Relaxed structures from a DFT study of S substituting for Cu at the (112)[1-10] symmetric tilt grain boundary in θ-CuAl2

They can include metastable forms and reference structures, such as a clean host or a free molecule. Learned potentials proposed many of the starting structures, and made any amorphous part.

A periodic cell (92 Al, 45 Cu and 1 S atoms), relaxed in r2SCAN with the first 26 atoms held:
138
Lattice="8.4873 4.8752 0 0 9.7504 0 0 0 24.1337" pbc="T T T"
Cu 2.206 10.492 0.028
Al 5.259 6.214 0.235
Cu 5.397 8.657 0.212
Al 5.373 11.349 0.301
Al 1.018 3.475 0.866
Al 1.043 8.431 1.056
Cu 7.33 7.245 1.544
Cu 3.241 7.186 1.645
Cu 7.439 12.091 1.563
Cu 3.236 2.311 1.651
Al 3.938 4.649 1.85
Al 6.684 4.675 1.794
Al 3.839 9.618 1.832
Al 6.823 9.653 1.849
Cu 1.075 7.252 22.241
Cu 5.279 7.357 22.188
Al 4.603 9.841 22.171
Cu 5.276 12.266 22.185
Cu 1.073 2.346 22.286
Al 7.438 8.477 22.813
Al 7.352 13.242 23.09
Al 3.236 3.047 23.456
Al 3.141 7.976 23.458
Al 8.261 5.855 23.911
Al 8.46 10.733 23.936
Cu 2.489 5.522 24.067
Al 1.074 1.107 2.397
Al 1.119 5.884 2.387
Al 5.318 7.282 3.082
Al 5.337 12.116 3.071
Cu 7.444 6.023 3.739
Al 2.409 3.528 3.8
Cu 3.216 5.997 3.798
Al 2.422 8.393 3.807
Al 8.245 8.412 3.776
Cu 3.199 10.886 3.816
Cu 7.478 10.918 3.794
Al 8.244 13.311 3.768
Al 5.339 4.726 4.447
Al 5.336 9.602 4.447
Al 1.072 1.188 5.21
Al 1.097 6.076 5.208
Cu 7.448 4.806 5.84
Al 6.689 7.244 5.838
Cu 7.455 9.687 5.85
Al 3.989 2.361 5.853
Cu 3.212 4.795 5.864
Al 3.983 7.23 5.867
Cu 3.209 9.667 5.867
Al 6.687 12.132 5.865
Al 1.078 3.548 6.488
Al 1.07 8.414 6.502
Al 5.338 4.871 7.279
Al 5.329 9.725 7.266
Cu 3.19 3.599 7.915
Al 8.207 6.051 7.931
Cu 3.197 8.444 7.933
Cu 7.463 8.457 7.908
Al 2.385 10.917 7.898
Al 8.255 10.965 7.928
Al 2.433 6.045 7.959
Cu 7.445 13.352 7.962
Al 5.324 7.199 8.588
Al 5.339 12.094 8.554
Al 1.071 3.636 9.301
Al 1.085 8.635 9.265
Al 6.723 9.761 9.811
Al 3.901 9.684 9.932
Cu 3.192 2.325 9.959
Al 3.942 4.837 9.966
Al 6.708 4.875 9.969
Cu 3.18 7.288 10.107
Cu 7.422 7.263 10.083
Cu 7.444 12.191 10.221
Al 1.081 6.022 10.696
Al 1.117 1.335 10.961
Al 5.246 11.52 11.225
Al 5.361 6.738 11.372
Al 0.335 8.711 11.815
Al 2.576 3.561 11.93
Al 8.327 8.654 11.859
Cu 5.889 9.263 12.078
Cu 6.445 3.831 12.287
Cu 3.105 6.029 12.264
Al 3.307 8.48 12.312
Al 7.572 11.157 12.776
S 4.422 2.801 13.124
Al 7.384 6.069 13.202
Cu 0.966 2.54 13.637
Cu 1.241 7.436 13.646
Cu 5.262 7.434 13.71
Al 1.802 9.987 13.849
Al 1.582 5.031 13.866
Al 4.538 5.059 13.99
Al 4.57 10.06 14.005
Al 7.328 8.793 14.446
Al 7.423 13.362 14.576
Al 3.204 7.374 15.206
Al 3.123 2.5 15.332
Al 0.227 1.306 15.844
Cu 0.99 3.728 15.839
Cu 1.077 8.623 15.831
Al 0.283 6.235 15.878
Al 6.059 6.199 15.919
Cu 5.297 8.626 15.902
Cu 5.293 3.741 15.957
Al 6.095 11.122 15.997
Al 3.175 5.041 16.533
Al 3.182 9.87 16.579
Al 7.392 8.556 17.294
Al 7.412 13.441 17.345
Al 1.795 2.488 17.944
Cu 1.05 4.927 17.927
Cu 1.03 9.805 17.934
Cu 5.277 4.957 18.02
Al 1.81 7.377 17.953
Al 4.51 7.39 17.998
Cu 5.279 9.818 18.017
Al 4.497 12.263 18.007
Al 7.4 6.217 18.61
Al 7.399 11.071 18.604
Al 3.152 4.861 19.386
Al 3.15 9.728 19.389
Cu 1.027 1.249 20.018
Al 0.219 3.627 19.984
Cu 1.012 6.12 20.011
Al 0.223 8.509 20.006
Al 6.048 3.691 20.084
Cu 5.272 6.159 20.076
Al 6.053 8.573 20.082
Cu 5.274 11.019 20.093
Al 3.141 2.508 20.699
Al 3.134 7.392 20.701
Al 7.398 5.939 21.382
Al 7.405 10.922 21.408
Al 1.729 4.752 21.914
Al 1.764 9.659 21.925
Al 4.545 4.931 22.093

A periodic cell (92 Al, 45 Cu and 1 S atoms), relaxed in r2SCAN with the first 26 atoms held:
138
Lattice="8.4873 4.8752 0 0 9.7504 0 0 0 24.1337" pbc="T T T"
Cu 2.206 10.492 0.028
Al 5.259 6.214 0.235
Cu 5.397 8.657 0.212
Al 5.373 11.349 0.301
Al 1.018 3.475 0.866
Al 1.043 8.431 1.056
Cu 7.33 7.245 1.544
Cu 3.241 7.186 1.645
Cu 7.439 12.091 1.563
Cu 3.236 2.311 1.651
Al 3.938 4.649 1.85
Al 6.684 4.675 1.794
Al 3.839 9.618 1.832
Al 6.823 9.653 1.849
Cu 1.075 7.252 22.241
Cu 5.279 7.357 22.188
Al 4.603 9.841 22.171
Cu 5.276 12.266 22.185
Cu 1.073 2.346 22.286
Al 7.438 8.477 22.813
Al 7.352 13.242 23.09
Al 3.236 3.047 23.456
Al 3.141 7.976 23.458
Al 8.261 5.855 23.911
Al 8.46 10.733 23.936
Cu 2.489 5.522 24.067
Al 1.079 1.103 2.401
Al 1.122 5.885 2.387
Al 5.316 7.293 3.08
Al 5.345 12.126 3.073
Cu 7.437 6.035 3.733
Al 2.407 3.536 3.802
Cu 3.215 6.011 3.793
Al 2.421 8.41 3.803
Al 8.24 8.42 3.776
Cu 3.214 10.901 3.82
Cu 7.484 10.927 3.788
Al 8.244 13.324 3.759
Al 5.326 4.735 4.441
Al 5.344 9.612 4.444
Al 1.073 1.215 5.19
Al 1.099 6.098 5.208
Cu 7.441 4.834 5.821
Al 6.676 7.273 5.835
Cu 7.455 9.698 5.847
Al 6.683 12.138 5.847
Al 3.98 2.393 5.879
Cu 3.203 4.805 5.865
Al 3.972 7.252 5.862
Cu 3.212 9.697 5.862
Al 1.084 3.572 6.496
Al 1.08 8.442 6.515
Al 5.296 4.888 7.243
Al 5.342 9.765 7.251
Al 2.415 6.118 7.903
Al 8.244 6.085 7.87
Cu 3.186 8.493 7.919
Cu 7.477 8.475 7.929
Al 2.419 10.962 7.907
Al 8.271 11.005 7.891
Cu 7.454 13.367 7.896
Cu 3.165 3.61 7.978
Al 5.296 7.254 8.617
Al 5.303 12.127 8.624
Al 1.045 3.358 9.3
Al 1.037 8.837 9.349
Al 6.605 4.94 9.709
Al 6.735 9.827 9.757
Al 3.886 9.76 9.865
Al 3.631 4.896 9.986
Cu 3.252 2.325 10.145
Cu 7.32 7.272 10.142
Cu 3.234 7.386 10.12
Cu 7.335 12.271 10.141
Al 1.012 1.329 11.238
S 1.301 4.783 11.165
Al 1.051 6.977 11.253
Cu 5.279 3.904 11.502
Al 5.289 6.377 11.473
Cu 5.412 8.78 11.526
Al 5.362 11.256 11.481
Al 7.904 8.561 12.124
Al 7.876 13.729 12.078
Al 3.102 3.033 12.476
Al 3.181 8.058 12.471
Al 7.463 11.02 13.411
Al 7.433 6.158 13.466
Cu 1.051 2.519 13.749
Cu 5.307 7.424 13.719
Cu 1.054 7.455 13.688
Cu 5.321 12.291 13.71
Al 4.547 5.001 13.808
Al 4.562 9.909 13.834
Al 1.809 9.917 13.867
Al 1.872 5.047 13.966
Al 7.426 8.663 14.688
Al 7.403 13.502 14.68
Al 3.17 2.452 15.224
Al 3.179 7.343 15.204
Al 0.281 1.3 15.929
Cu 1.061 3.708 15.934
Cu 5.255 3.721 15.884
Al 0.294 6.188 15.932
Al 6.027 6.186 15.914
Cu 1.064 8.585 15.89
Cu 5.27 8.609 15.896
Al 6.06 11.065 15.908
Al 3.154 5.007 16.56
Al 3.156 9.861 16.562
Al 7.4 8.52 17.389
Al 7.395 13.401 17.375
Al 1.806 2.468 17.997
Cu 1.037 4.911 17.995
Cu 5.261 4.921 17.976
Al 1.799 7.355 17.985
Al 4.489 7.368 17.976
Cu 1.033 9.784 17.969
Cu 5.278 9.803 17.987
Al 4.495 12.236 17.975
Al 7.391 6.173 18.619
Al 7.398 11.053 18.625
Al 3.152 4.852 19.398
Al 3.147 9.722 19.381
Cu 1.012 1.234 20.045
Al 0.212 3.605 20.033
Cu 1.013 6.117 20.047
Al 0.219 8.495 20.032
Al 6.041 3.677 20.064
Cu 5.267 6.144 20.057
Al 6.038 8.56 20.081
Cu 5.266 11.007 20.073
Al 3.137 2.498 20.705
Al 3.141 7.386 20.703
Al 7.379 5.934 21.391
Al 7.394 10.925 21.415
Al 1.733 4.747 21.926
Al 1.759 9.655 21.936
Al 4.54 4.927 22.084

A slab (92 Al, 45 Cu and 1 S atoms), relaxed in r2SCAN with the first 26 atoms held:
138
Lattice="8.4873 4.8752 0 0 9.7504 0 0 0 36.73" pbc="T T F"
Al 4.653 9.861 16.33
Cu 5.326 12.283 16.344
Cu 1.134 2.365 16.442
Cu 1.128 7.278 16.404
Cu 5.34 7.372 16.353
Al 7.498 8.501 16.944
Al 7.402 13.268 17.236
Al 3.289 3.054 17.622
Al 3.202 7.982 17.62
Al 0.022 5.878 18.091
Al 8.321 5.877 18.073
Cu 2.542 5.522 18.235
Cu 2.274 10.495 18.33
Al 5.314 6.227 18.544
Cu 5.461 8.673 18.502
Al 5.428 11.358 18.605
Al 1.071 3.484 19.176
Al 1.094 8.432 19.334
Cu 7.394 7.242 19.864
Cu 7.496 12.094 19.878
Cu 3.29 2.313 19.969
Cu 3.291 7.186 19.957
Al 6.75 4.679 20.083
Al 3.899 9.619 20.14
Al 6.899 9.654 20.135
Al 3.986 4.658 20.159
S 3.196 5.157 6.14
Al 3.193 2.018 6.808
Al 3.194 7.387 6.872
Al 7.418 6.179 7.57
Al 7.442 11.052 7.565
Al 1.428 4.944 7.69
Al 4.943 4.954 7.716
Cu 1.085 2.449 7.906
Al 1.703 9.772 7.874
Al 4.677 9.778 7.902
Cu 5.298 12.206 7.919
Cu 1.072 7.399 7.984
Cu 5.31 7.408 8.002
Al 7.435 8.642 8.564
Al 7.43 13.513 8.562
Al 3.197 2.478 9.465
Al 3.197 7.357 9.551
Al 0.313 1.324 10.038
Cu 1.106 3.771 9.971
Cu 5.284 3.777 9.992
Al 0.323 6.197 10.062
Al 6.061 6.214 10.084
Cu 1.06 8.636 10.065
Cu 5.321 8.647 10.097
Al 6.074 11.084 10.059
Al 3.193 4.983 10.739
Al 3.189 9.883 10.739
Al 7.46 8.585 11.42
Al 7.407 13.457 11.424
Al 1.839 2.509 12.088
Cu 1.065 4.936 12.111
Cu 5.317 4.951 12.139
Al 1.822 7.388 12.121
Al 4.551 7.402 12.145
Cu 1.048 9.825 12.119
Al 4.547 12.278 12.112
Cu 5.327 9.845 12.162
Al 7.427 6.23 12.75
Al 7.446 11.096 12.754
Al 3.192 4.857 13.536
Al 3.188 9.759 13.539
Al 0.256 3.645 14.15
Cu 1.054 1.269 14.182
Al 6.092 3.705 14.21
Cu 1.06 6.145 14.18
Cu 5.314 6.172 14.219
Al 0.261 8.53 14.187
Al 6.094 8.591 14.24
Cu 5.32 11.039 14.231
Al 3.189 7.414 14.848
Al 3.185 2.524 14.863
Al 7.437 5.943 15.548
Al 7.45 10.949 15.564
Al 1.782 4.771 16.072
Al 1.825 9.685 16.084
Al 4.596 4.947 16.248
Al 1.142 1.105 20.708
Al 1.186 5.894 20.694
Al 5.377 7.288 21.396
Al 5.403 12.125 21.388
Cu 7.508 6.038 22.043
Al 2.463 3.542 22.134
Cu 3.275 6.015 22.136
Al 2.487 8.416 22.136
Al 8.301 8.424 22.09
Cu 7.551 10.929 22.091
Al 8.311 13.328 22.07
Cu 3.27 10.903 22.158
Al 5.394 4.734 22.741
Al 5.397 9.607 22.741
Al 1.134 1.23 23.54
Al 1.153 6.107 23.553
Cu 7.523 4.834 24.135
Cu 3.242 4.811 24.217
Al 6.74 7.262 24.151
Cu 3.243 9.689 24.22
Cu 7.525 9.706 24.153
Al 6.74 12.141 24.151
Al 4.001 2.394 24.255
Al 4.001 7.267 24.25
Al 1.143 3.568 24.907
Al 1.145 8.449 24.907
Al 5.357 4.919 25.486
Al 5.358 9.793 25.487
Al 8.347 6.103 26.237
Cu 7.5 8.459 26.222
Al 8.344 10.981 26.246
Cu 7.501 13.339 26.212
Al 2.526 6.093 26.349
Cu 3.227 3.636 26.359
Cu 3.232 8.513 26.359
Al 2.53 10.966 26.355
Al 5.307 7.291 26.991
Al 5.306 12.172 26.993
Al 1.04 3.642 27.783
Al 6.472 5.002 27.848
Al 1.04 8.518 27.776
Al 6.464 9.877 27.85
Cu 7.355 7.352 28.542
Cu 7.356 12.228 28.538
Cu 3.258 2.387 28.596
Al 3.435 4.827 28.608
Cu 3.256 7.263 28.592
Al 3.431 9.701 28.617
Al 1.008 1.216 28.954
Al 1.007 6.094 28.952
Cu 5.363 3.726 29.611
Cu 5.362 8.601 29.616
Al 5.337 6.229 29.934
Al 5.337 11.106 29.94
Al 7.639 4.587 30.188
Al 7.638 9.47 30.189

A slab (92 Al, 45 Cu and 1 S atoms), relaxed in r2SCAN with the first 26 atoms held:
138
Lattice="8.4873 4.8752 0 0 9.7504 0 0 0 36.73" pbc="T T F"
Al 4.653 9.861 16.33
Cu 5.326 12.283 16.344
Cu 1.134 2.365 16.442
Cu 1.128 7.278 16.404
Cu 5.34 7.372 16.353
Al 7.498 8.501 16.944
Al 7.402 13.268 17.236
Al 3.289 3.054 17.622
Al 3.202 7.982 17.62
Al 0.022 5.878 18.091
Al 8.321 5.877 18.073
Cu 2.542 5.522 18.235
Cu 2.274 10.495 18.33
Al 5.314 6.227 18.544
Cu 5.461 8.673 18.502
Al 5.428 11.358 18.605
Al 1.071 3.484 19.176
Al 1.094 8.432 19.334
Cu 7.394 7.242 19.864
Cu 7.496 12.094 19.878
Cu 3.29 2.313 19.969
Cu 3.291 7.186 19.957
Al 6.75 4.679 20.083
Al 3.899 9.619 20.14
Al 6.899 9.654 20.135
Al 3.986 4.658 20.159
Al 3.207 8.313 6.545
Al 3.2 3.48 6.976
Cu 3.198 6.04 7.177
Al 7.556 6.229 7.542
Al 7.322 11.1 7.541
Al 1.128 4.961 7.661
Al 5.257 4.967 7.696
Cu 1.133 7.434 7.792
Cu 5.271 7.442 7.806
Cu 1.137 2.537 7.919
Cu 5.264 12.293 7.933
Al 1.75 9.943 7.956
Al 4.643 9.947 7.978
Al 7.39 8.646 8.604
Al 7.491 13.518 8.596
Al 3.205 7.389 9.35
Al 3.204 2.399 9.47
Cu 1.094 3.788 10.005
Cu 5.313 3.794 10.027
Al 0.334 6.22 10.023
Al 6.065 6.236 10.047
Cu 1.07 8.613 10.01
Cu 5.326 8.624 10.042
Al 0.317 1.345 10.062
Al 6.085 11.107 10.083
Al 3.202 5.054 10.683
Al 3.195 9.831 10.709
Al 7.441 8.577 11.437
Al 7.44 13.451 11.436
Al 1.839 2.512 12.095
Cu 1.075 4.945 12.103
Cu 5.319 4.96 12.134
Al 1.843 7.387 12.087
Al 4.544 7.402 12.115
Cu 1.067 9.819 12.105
Cu 5.321 9.84 12.148
Al 4.559 12.283 12.122
Al 7.442 6.225 12.747
Al 7.441 11.097 12.753
Al 3.196 4.883 13.524
Al 3.192 9.726 13.52
Cu 1.069 1.268 14.18
Al 0.257 3.644 14.15
Al 6.102 3.704 14.212
Cu 1.059 6.144 14.175
Cu 5.327 6.171 14.215
Al 0.273 8.525 14.162
Al 6.087 8.586 14.226
Cu 5.315 11.036 14.232
Al 3.188 2.526 14.854
Al 3.193 7.402 14.862
Al 7.446 5.951 15.543
Al 7.453 10.95 15.56
Al 1.78 4.774 16.07
Al 1.814 9.68 16.085
Al 4.598 4.947 16.242
Al 1.141 1.105 20.715
Al 1.182 5.896 20.694
Al 5.369 7.285 21.392
Al 5.408 12.136 21.386
Al 2.474 3.542 22.146
Cu 3.268 6.004 22.13
Cu 7.501 6.042 22.056
Al 2.494 8.412 22.121
Al 8.305 8.427 22.102
Cu 3.284 10.91 22.146
Cu 7.548 10.927 22.097
Al 8.309 13.329 22.067
Al 5.39 4.748 22.776
Al 5.407 9.606 22.755
Al 1.144 1.249 23.535
Al 1.162 6.077 23.556
Cu 7.517 4.838 24.144
Cu 3.277 4.801 24.233
Al 4.018 7.253 24.211
Al 6.742 7.268 24.186
Cu 3.259 9.706 24.194
Cu 7.533 9.698 24.167
Al 6.755 12.138 24.175
Al 4.025 2.395 24.261
Al 1.14 8.446 24.781
Al 1.171 3.569 24.919
Al 5.385 9.764 25.537
Al 5.394 4.944 25.62
Al 8.324 10.971 26.242
Cu 7.468 13.404 26.232
Al 2.556 6.073 26.33
Al 8.301 6.082 26.262
Cu 3.275 8.496 26.272
Cu 7.532 8.459 26.262
Al 2.529 10.948 26.327
Cu 3.286 3.655 26.409
Al 5.37 12.102 26.928
Al 5.348 7.307 26.961
Al 1.114 8.366 27.467
Al 1.072 3.628 27.755
Al 6.567 9.802 27.996
Cu 7.401 12.164 28.403
Al 7.351 4.824 28.52
Cu 7.471 7.338 28.545
Al 3.699 9.598 28.539
Cu 3.325 2.342 28.55
Cu 3.135 7.257 28.561
Al 3.201 4.831 28.758
Al 1.198 1.147 28.855
Cu 5.314 3.783 29.196
Al 0.803 5.966 29.28
Al 5.283 6.349 29.485
Al 5.371 11.239 29.884
Al 1.303 8.501 30.098
Al 7.202 9.515 30.557
S 6.807 7.304 30.911

A slab (92 Al, 45 Cu and 1 S atoms), relaxed in r2SCAN with the first 26 atoms held:
138
Lattice="8.4873 4.8752 0 0 9.7504 0 0 0 36.73" pbc="T T F"
Al 4.653 9.861 16.33
Cu 5.326 12.283 16.344
Cu 1.134 2.365 16.442
Cu 1.128 7.278 16.404
Cu 5.34 7.372 16.353
Al 7.498 8.501 16.944
Al 7.402 13.268 17.236
Al 3.289 3.054 17.622
Al 3.202 7.982 17.62
Al 0.022 5.878 18.091
Al 8.321 5.877 18.073
Cu 2.542 5.522 18.235
Cu 2.274 10.495 18.33
Al 5.314 6.227 18.544
Cu 5.461 8.673 18.502
Al 5.428 11.358 18.605
Al 1.071 3.484 19.176
Al 1.094 8.432 19.334
Cu 7.394 7.242 19.864
Cu 7.496 12.094 19.878
Cu 3.29 2.313 19.969
Cu 3.291 7.186 19.957
Al 6.75 4.679 20.083
Al 3.899 9.619 20.14
Al 6.899 9.654 20.135
Al 3.986 4.658 20.159
Al 3.196 3.013 6.777
Al 3.196 7.894 6.768
Al 7.429 6.213 7.565
Al 7.434 11.086 7.564
Cu 1.092 2.564 7.883
Al 1.773 5.065 7.911
Al 4.616 5.069 7.926
Cu 1.093 7.441 7.878
Cu 5.292 7.451 7.895
Al 1.771 9.938 7.911
Al 4.61 9.944 7.931
Cu 5.294 12.322 7.895
Al 7.435 8.693 8.575
Al 7.431 13.568 8.571
Al 3.197 7.318 9.445
Al 3.2 2.438 9.452
Al 0.313 1.331 10.03
Cu 1.072 3.754 10.017
Cu 5.321 3.762 10.038
Al 0.315 6.204 10.029
Al 6.07 6.219 10.048
Cu 1.063 8.628 10.013
Cu 5.32 8.639 10.044
Al 6.073 11.093 10.05
Al 3.195 4.992 10.696
Al 3.19 9.862 10.701
Al 7.436 8.579 11.431
Al 7.433 13.449 11.437
Al 1.834 2.5 12.092
Cu 1.067 4.94 12.11
Cu 5.316 4.957 12.139
Al 1.827 7.382 12.088
Al 4.551 7.398 12.115
Cu 1.058 9.814 12.106
Cu 5.32 9.835 12.149
Al 4.553 12.273 12.116
Al 7.436 6.222 12.75
Al 7.438 11.09 12.759
Al 3.194 4.871 13.526
Al 3.189 9.744 13.511
Cu 1.063 1.264 14.183
Al 0.257 3.641 14.151
Al 6.096 3.702 14.21
Cu 1.064 6.144 14.179
Cu 5.32 6.169 14.218
Al 0.269 8.524 14.166
Al 6.087 8.586 14.227
Cu 5.315 11.034 14.232
Al 3.187 2.519 14.857
Al 3.193 7.407 14.856
Al 7.441 5.947 15.545
Al 7.453 10.947 15.561
Al 1.782 4.77 16.07
Al 1.822 9.681 16.082
Al 4.599 4.946 16.244
Al 1.138 1.104 20.71
Al 1.173 5.897 20.696
Al 5.382 7.297 21.387
Al 5.4 12.118 21.38
Al 2.46 3.535 22.105
Cu 3.277 6.031 22.105
Cu 7.505 6.038 22.067
Al 2.492 8.418 22.142
Al 8.29 8.425 22.093
Cu 7.54 10.919 22.111
Al 8.315 13.322 22.075
Cu 3.271 10.889 22.154
Al 5.409 4.731 22.729
Al 5.396 9.597 22.789
Al 1.155 1.193 23.536
Al 1.15 6.103 23.543
Cu 3.276 4.828 24.135
Al 4.078 2.374 24.165
Cu 7.546 4.821 24.157
Al 4.019 7.261 24.24
Al 6.749 7.262 24.207
Cu 3.273 9.676 24.241
Cu 7.505 9.691 24.19
Al 6.785 12.138 24.184
Al 1.133 3.56 24.777
Al 1.175 8.428 24.899
Al 5.444 4.886 25.508
Al 5.394 9.743 25.637
Cu 3.285 3.579 26.155
Al 2.448 6.085 26.242
Al 8.29 6.104 26.248
Cu 7.487 8.477 26.333
Al 8.221 10.928 26.296
Al 2.563 10.967 26.326
Cu 7.557 13.355 26.261
Cu 3.278 8.5 26.4
Al 5.411 7.201 26.939
Al 5.393 12.164 26.88
Al 1.217 3.696 27.46
Al 1.089 8.415 27.766
Al 4.202 4.877 27.914
Al 7.066 4.819 28.354
Cu 7.42 12.117 28.508
Cu 3.242 2.545 28.609
Cu 3.326 7.122 28.556
Al 7.348 9.672 28.563
Al 1.054 1.207 28.748
Cu 7.408 7.246 28.716
Al 3.274 9.662 28.679
Al 1.167 6.027 28.94
Cu 5.306 8.567 29.23
Al 5.327 11.062 29.465
Cu 5.387 3.665 29.683
Al 5.383 6.268 29.904
Al 0.769 3.536 30.105
Al 3.08 4.599 30.326
S 4.833 4.982 31.689

A slab (92 Al and 46 Cu atoms), relaxed in r2SCAN with the first 26 atoms held:
138
Lattice="8.4873 4.8752 0 0 9.7504 0 0 0 36.73" pbc="T T F"
Al 4.653 9.861 16.33
Cu 5.326 12.283 16.344
Cu 1.134 2.365 16.442
Cu 1.128 7.278 16.404
Cu 5.34 7.372 16.353
Al 7.498 8.501 16.944
Al 7.402 13.268 17.236
Al 3.289 3.054 17.622
Al 3.202 7.982 17.62
Al 0.022 5.878 18.091
Al 8.321 5.877 18.073
Cu 2.542 5.522 18.235
Cu 2.274 10.495 18.33
Al 5.314 6.227 18.544
Cu 5.461 8.673 18.502
Al 5.428 11.358 18.605
Al 1.071 3.484 19.176
Al 1.094 8.432 19.334
Cu 7.394 7.242 19.864
Cu 7.496 12.094 19.878
Cu 3.29 2.313 19.969
Cu 3.291 7.186 19.957
Al 6.75 4.679 20.083
Al 3.899 9.619 20.14
Al 6.899 9.654 20.135
Al 3.986 4.658 20.159
Al 3.195 3.014 6.773
Al 3.194 7.893 6.77
Al 7.428 6.212 7.565
Al 7.432 11.085 7.564
Cu 1.092 2.564 7.882
Al 1.771 5.063 7.911
Al 4.613 5.068 7.928
Cu 1.091 7.439 7.879
Cu 5.29 7.449 7.896
Al 1.765 9.937 7.908
Al 4.606 9.944 7.932
Cu 5.293 12.321 7.893
Al 7.434 8.692 8.575
Al 7.431 13.567 8.57
Al 3.199 2.438 9.449
Al 3.196 7.315 9.447
Al 0.313 1.329 10.03
Cu 1.071 3.753 10.018
Cu 5.321 3.76 10.037
Al 0.314 6.202 10.029
Al 6.07 6.218 10.048
Cu 1.063 8.627 10.013
Cu 5.319 8.638 10.044
Al 6.072 11.092 10.05
Al 3.195 4.988 10.697
Al 3.19 9.863 10.7
Al 7.435 8.578 11.432
Al 7.432 13.448 11.437
Al 1.835 2.499 12.092
Cu 1.066 4.939 12.11
Cu 5.316 4.956 12.138
Al 1.826 7.381 12.089
Al 4.551 7.397 12.115
Cu 1.059 9.813 12.105
Cu 5.32 9.834 12.148
Al 4.553 12.272 12.115
Al 7.436 6.221 12.75
Al 7.438 11.09 12.759
Al 3.194 4.87 13.525
Al 3.189 9.744 13.512
Cu 1.063 1.263 14.182
Al 0.257 3.641 14.152
Al 6.095 3.702 14.209
Cu 1.064 6.142 14.179
Cu 5.32 6.169 14.217
Al 0.269 8.523 14.167
Al 6.088 8.586 14.226
Cu 5.316 11.034 14.232
Al 3.186 2.519 14.857
Al 3.192 7.407 14.855
Al 7.441 5.944 15.545
Al 7.454 10.945 15.562
Al 1.779 4.771 16.072
Al 1.822 9.681 16.082
Al 4.597 4.945 16.242
Al 1.135 1.104 20.707
Al 1.174 5.895 20.696
Al 5.382 7.3 21.391
Al 5.402 12.118 21.38
Al 2.462 3.539 22.11
Cu 3.277 6.03 22.108
Cu 7.505 6.038 22.068
Al 2.492 8.421 22.142
Al 8.29 8.43 22.095
Cu 3.269 10.894 22.15
Cu 7.542 10.923 22.109
Al 8.313 13.325 22.081
Al 5.41 4.734 22.733
Al 5.398 9.606 22.793
Al 1.154 1.196 23.538
Al 1.151 6.117 23.544
Cu 3.278 4.836 24.146
Al 4.088 2.379 24.169
Cu 7.545 4.825 24.166
Al 4.027 7.268 24.242
Al 6.745 7.266 24.206
Cu 3.273 9.681 24.228
Cu 7.511 9.701 24.187
Al 6.782 12.147 24.195
Al 1.137 3.57 24.779
Al 1.173 8.442 24.91
Al 5.451 4.912 25.513
Al 5.394 9.769 25.637
Cu 3.293 3.587 26.162
Al 2.44 6.103 26.242
Al 8.295 6.117 26.252
Cu 7.492 8.489 26.314
Al 8.22 10.945 26.291
Al 2.558 10.972 26.302
Cu 7.553 13.372 26.286
Cu 3.282 8.506 26.385
Al 5.396 12.147 26.946
Al 5.419 7.255 27.007
Al 1.218 3.691 27.47
Al 1.112 8.438 27.789
Al 4.213 4.921 27.892
Al 7.121 4.835 28.4
Cu 3.277 2.528 28.548
Al 7.295 9.688 28.529
Cu 7.432 12.123 28.519
Cu 3.324 7.146 28.577
Al 3.353 9.69 28.623
Cu 7.432 7.266 28.681
Al 1.095 1.224 28.771
Al 1.155 6.024 28.915
Cu 5.322 8.58 29.386
Cu 5.378 3.647 29.6
Al 5.348 11.06 29.634
Al 5.389 6.259 29.917
Al 0.71 3.557 30.117
Al 3.077 4.554 30.282
Cu 4.999 4.677 31.698
